Relaxed point defects in Th3Co (Pnma)

Each is one defect in a periodic cell, named by the atoms that it adds and removes. Nearby atoms may have rearranged, and its site needn't be the most stable one. Unless it was free, the lattice is the bulk crystal's, which may come from another functional.

One interstitial N atom (Co4NTh12), relaxed in r2SCAN with the lattice free:
17
Lattice="-0.03 -0.0083 6.3239 6.9284 -0.0275 -0.0331 -0.039 9.9943 -0.013" pbc="T T T"
N 0.005 0.001 0.003
Co 4.309 7.387 0.476
Th 0.336 2.399 0.945
Th 2.285 5.689 1.041
Th 2.201 9.297 1.026
Th 5.725 9.283 2.04
Th 3.843 2.494 2.06
Th 5.748 5.654 2.077
Co 0.832 7.457 2.67
Co 6.038 2.502 3.613
Th 1.145 0.676 4.243
Th 1.122 4.306 4.206
Th 3.027 7.466 4.224
Th 4.585 4.27 5.242
Th 4.67 0.662 5.258
Th 6.534 7.561 5.339
Co 2.561 2.572 5.807
